Relaxed structures: Pca21 PtGeSe(010) on C2/m Ga2O3(100)

1 cell of PtGeSe(010) on 2 of Ga2O3(100), with [001] along [001]; the film is strained by +0.7% and −3.4% in the plane and +1.1% along its normal. The learned potential PET-MAD placed the film on the substrate, for up to three pairs of terminations. DFT then relaxed up to 6 Å on each side of the interface, with the rest of the substrate held and the rest of the film rigid, and the same atoms of each slab alone.

The strained slab of Pca21 PtGeSe(010) alone (16 Ge, 16 Pt and 16 Se atoms), relaxed in r2SCAN+rVV10:
48
Lattice="0 5.807 0 -6.0793 0 0 0 0 38.4" pbc="T T F"
Se -4.913 1.321 7.641
Se -0.5 4.225 7.641
Pt -1.182 2.002 8.577
Pt -4.232 4.906 8.577
Ge -3.518 2.645 9.148
Ge -1.895 5.548 9.149
Ge -0.433 2.676 10.762
Ge -4.98 5.579 10.762
Pt -4.259 1.973 11.428
Pt -1.155 4.876 11.428
Se -1.904 1.341 12.207
Se -3.511 4.244 12.21
Se -4.935 1.327 13.869
Se -0.479 4.228 13.867
Pt -1.24 1.948 14.64
Pt -4.185 4.845 14.647
Ge -3.504 2.619 15.369
Ge -1.923 5.532 15.366
Ge -0.463 2.623 16.87
Ge -4.962 5.534 16.876
Pt -4.28 1.951 17.6
Pt -1.145 4.846 17.596
Se -1.898 1.328 18.369
Se -3.518 4.229 18.373
Se -4.935 1.327 20.026
Se -0.479 4.228 20.024
Pt -1.24 1.948 20.796
Pt -4.185 4.845 20.803
Ge -3.504 2.619 21.525
Ge -1.923 5.532 21.522
Ge -0.463 2.623 23.026
Ge -4.962 5.534 23.033
Pt -4.28 1.951 23.756
Pt -1.145 4.846 23.752
Se -1.898 1.328 24.525
Se -3.518 4.229 24.529
Se -4.954 1.339 26.186
Se -0.466 4.241 26.185
Pt -1.227 1.977 26.956
Pt -4.192 4.881 26.959
Ge -3.487 2.668 27.638
Ge -1.932 5.572 27.641
Ge -0.47 2.661 29.25
Ge -4.946 5.564 29.253
Pt -4.22 2.018 29.825
Pt -1.197 4.919 29.826
Se -1.888 1.358 30.734
Se -3.534 4.262 30.738
